Relaxed structures: Cd0.75Mg0.25S0.1875Te0.8125/MgTe on CdTe(001)

Each layer is strained to the substrate's lattice, and an alloy is one quasirandom cell.

Bulk Cd0.75Mg0.25S0.1875Te0.8125, strained in its (001) plane (12 Cd, 4 Mg, 3 S and 13 Te atoms), relaxed in r2SCAN+rVV10:
32
Lattice="9.232 0 0 0 9.232 0 0 0 12.2636" pbc="T T T"
Mg 0.012 4.608 0.718
Mg 4.608 4.609 0.717
Cd 0.163 0.021 0.822
Cd 4.451 0.02 0.829
Te 2.31 4.618 2.255
Te 6.927 4.616 2.278
S 2.303 9.231 2.276
Te 6.928 9.228 2.287
Cd 2.293 2.157 3.683
Cd 2.295 7.075 3.687
Cd 6.942 2.3 3.93
Cd 6.94 6.928 3.942
Te 0.093 2.333 5.447
Te 4.528 2.276 5.405
Te 4.523 6.944 5.422
Te 0.098 6.906 5.46
Cd 0.185 0.007 7.036
Cd 4.413 4.604 7.001
Cd 4.424 -0.001 7.063
Mg 0.237 4.617 7.069
Te 6.924 0.008 8.404
Te 6.938 4.604 8.365
S 2.301 0.042 8.517
S 2.268 4.563 8.466
Mg 2.309 2.306 9.645
Cd 2.303 6.915 9.724
Cd 6.923 2.303 10.021
Cd 6.919 6.923 9.974
Te 0.131 2.311 11.426
Te 4.486 2.31 11.426
Te 0.075 6.931 11.462
Te 4.534 6.932 11.46

A superlattice of the two layers (18 Cd, 30 Mg, 4 S and 44 Te atoms), relaxed in r2SCAN:
96
Lattice="9.232 0 0 0 9.232 0 0 0 37.4937" pbc="T T T"
Mg 9.215 4.62 0.649
Mg 4.635 4.62 0.654
Cd 0.13 0.001 0.763
Cd 4.486 0.001 0.778
Te 2.307 4.619 2.149
Te 6.927 4.622 2.244
S 2.302 9.23 2.186
Te 6.931 9.224 2.28
Cd 2.293 2.163 3.61
Cd 2.295 7.07 3.619
Cd 6.941 2.311 3.895
Cd 6.94 6.918 3.919
Te 0.105 2.332 5.396
Te 4.518 2.28 5.355
Te 0.112 6.903 5.416
Te 4.512 6.944 5.378
Cd 0.185 0.008 6.997
Cd 4.427 0.003 7.023
Mg 0.245 4.61 7.017
Cd 4.415 4.604 6.963
Te 6.95 4.605 8.327
Te 6.925 0.009 8.381
S 2.266 4.555 8.424
S 2.301 0.043 8.481
Mg 2.302 2.304 9.602
Cd 2.298 6.908 9.697
Cd 6.924 2.31 10.002
Cd 6.921 6.919 9.953
Te 0.144 2.314 11.397
Te 4.467 2.317 11.388
Te 0.082 6.921 11.447
Te 4.523 6.918 11.436
Mg 0.042 4.597 12.968
Mg 4.569 4.597 12.963
Cd 0.185 0.023 13.061
Cd 4.424 0.022 13.053
Te 6.918 0.006 14.462
Te 6.92 4.611 14.455
S 2.307 0.005 14.563
Te 2.307 4.616 14.559
Cd 2.308 2.155 16.006
Cd 2.308 7.081 15.998
Cd 6.922 2.302 16.106
Cd 6.922 6.931 16.094
Te 0.026 2.28 17.698
Te 4.587 2.283 17.701
Te 0.024 6.954 17.69
Te 4.589 6.952 17.693
Mg 0.027 4.619 19.234
Mg 4.589 4.619 19.233
Mg 4.619 0 19.291
Mg 9.229 -0.001 19.292
Te 2.308 4.618 20.845
Te 6.924 4.618 20.787
Te 2.308 0 20.863
Te 6.924 0 20.859
Mg 2.309 2.313 22.421
Mg 6.924 2.326 22.402
Mg 2.309 6.921 22.422
Mg 6.924 6.907 22.404
Te 4.622 2.313 23.989
Te 9.227 2.313 23.988
Te 4.622 6.92 23.99
Te 9.227 6.92 23.989
Mg 4.62 0.001 25.56
Mg 9.23 0.001 25.559
Mg 0 4.616 25.567
Mg 4.618 4.616 25.568
Te 2.309 0.001 27.138
Te 6.925 0.001 27.14
Te 2.309 4.616 27.141
Te 6.925 4.616 27.144
Mg 2.309 2.31 28.718
Mg 6.926 2.308 28.716
Mg 2.309 6.923 28.718
Mg 6.926 6.925 28.716
Te 4.619 2.313 30.293
Te 9.231 2.313 30.295
Te 4.619 6.92 30.293
Te 9.231 6.92 30.295
Mg 0.003 0.001 31.864
Mg 4.616 0.001 31.862
Mg 4.629 4.616 31.879
Mg 9.221 4.616 31.882
Te 2.31 0.001 33.437
Te 6.925 0.001 33.433
Te 2.311 4.616 33.438
Te 6.924 4.617 33.489
Mg 2.311 2.308 35.012
Mg 6.923 2.277 35.042
Mg 2.311 6.925 35.011
Mg 6.923 6.956 35.043
Te 0.016 2.305 36.595
Te 4.603 2.302 36.602
Te 0.017 6.931 36.592
Te 4.602 6.933 36.6
